Relaxed surfaces of Ba3VSe5 (P-3c1)

Miller indices refer to the conventional cell with roughly a = 9.6 Å, c = 18.6 Å. A slab's termination, or an adsorbate's site, needn't be the most stable one. Unless it was free, the lattice is the bulk crystal's, which may come from another functional.

A (10-10) slab (18 Ba, 30 Se and 6 V atoms, net moment 14 μB), relaxed in r2SCAN+rVV10:
54
Lattice="9.589 0 0 0 18.6835 0 0 0 22.2047" pbc="T T F"
Ba 2.641 1.551 8.105
Ba 6.913 4.701 8.092
Ba 2.888 7.753 8.082
Ba 6.948 10.893 8.105
Ba 2.676 14.043 8.092
Ba 6.701 17.095 8.082
Se 9.564 8.987 8.335
Se 0.025 18.329 8.335
Se 0.016 3.189 8.404
Se 9.572 6.516 8.376
Se 9.573 12.53 8.404
Se 0.017 15.858 8.376
Se 5.735 1.54 9.149
Se 3.854 10.882 9.149
Se 3.83 4.691 9.208
Se 5.759 14.032 9.208
Se 5.854 7.779 9.268
Se 3.735 17.121 9.268
Ba 8.381 1.539 10.93
Ba 1.208 10.881 10.93
V 4.795 0 11.102
Se 2.637 1.554 11.122
V 4.808 3.112 11.076
Ba 1.204 4.671 11.102
Se 6.965 4.671 11.102
V 4.808 6.229 11.129
Se 2.637 7.787 11.083
V 4.795 9.342 11.102
Se 6.952 10.896 11.122
V 4.781 12.454 11.076
Se 2.624 14.013 11.102
Ba 8.385 14.013 11.102
V 4.781 15.571 11.129
Se 6.952 17.129 11.083
Ba 8.381 7.803 11.275
Ba 1.208 17.144 11.275
Se 5.854 1.562 12.937
Se 3.735 10.904 12.937
Se 3.83 4.651 12.996
Se 5.759 13.993 12.996
Se 5.735 7.802 13.056
Se 3.854 17.143 13.056
Se 9.572 2.825 13.829
Se 0.016 6.153 13.801
Se 0.017 12.167 13.829
Se 9.573 15.495 13.801
Se 9.564 0.355 13.87
Se 0.025 9.696 13.87
Ba 2.888 1.588 14.123
Ba 6.913 4.64 14.113
Ba 2.641 7.791 14.099
Ba 6.701 10.93 14.123
Ba 2.676 13.982 14.113
Ba 6.948 17.132 14.099

A (10-10) slab with H added as an adsorbate (18 Ba, 1 H, 30 Se and 6 V atoms, net moment 15 μB), relaxed in r2SCAN+rVV10 with the first 34 atoms held:
55
Lattice="9.589 0 0 0 18.6835 0 0 0 22.2047" pbc="T T F"
Ba 6.913 4.701 6.842
Ba 2.888 7.753 6.832
Ba 2.676 14.043 6.842
Ba 6.701 17.095 6.832
Ba 2.641 1.551 6.855
Ba 6.948 10.893 6.855
Se 9.572 6.516 7.126
Se 9.564 8.987 7.085
Se 0.017 15.858 7.126
Se 0.025 18.329 7.085
Se 0.016 3.189 7.154
Se 9.573 12.53 7.154
Se 5.735 1.54 7.899
Se 3.854 10.882 7.899
Se 3.83 4.691 7.958
Se 5.854 7.779 8.018
Se 5.759 14.032 7.958
Se 3.735 17.121 8.018
Ba 8.381 1.539 9.68
Ba 1.208 10.881 9.68
V 4.808 3.112 9.826
Se 2.637 7.787 9.833
V 4.781 12.454 9.826
Se 6.952 17.129 9.833
V 4.795 0 9.852
Se 2.637 1.554 9.872
Ba 1.204 4.671 9.852
Se 6.965 4.671 9.852
V 4.808 6.229 9.879
V 4.795 9.342 9.852
Se 6.952 10.896 9.872
Se 2.624 14.013 9.852
Ba 8.385 14.013 9.852
V 4.781 15.571 9.879
Ba 8.375 7.787 9.999
Ba 1.228 17.163 9.959
Se 5.864 1.565 11.719
Se 3.725 10.894 11.718
Se 3.807 4.652 11.768
Se 5.762 7.8 11.824
Se 5.833 14.011 11.801
Se 3.771 17.127 11.852
Se 9.522 0.433 12.64
Se 9.571 2.902 12.603
Se 0.012 6.161 12.571
Se 0.03 9.618 12.644
Se 0.065 12.056 12.626
Ba 2.689 7.745 12.843
Ba 2.811 13.832 12.838
Ba 6.793 17.27 12.829
Ba 2.891 1.636 12.865
Ba 6.872 4.676 12.858
Ba 6.695 10.874 12.865
Se 9.556 15.472 12.851
H 0.758 16.72 12.965
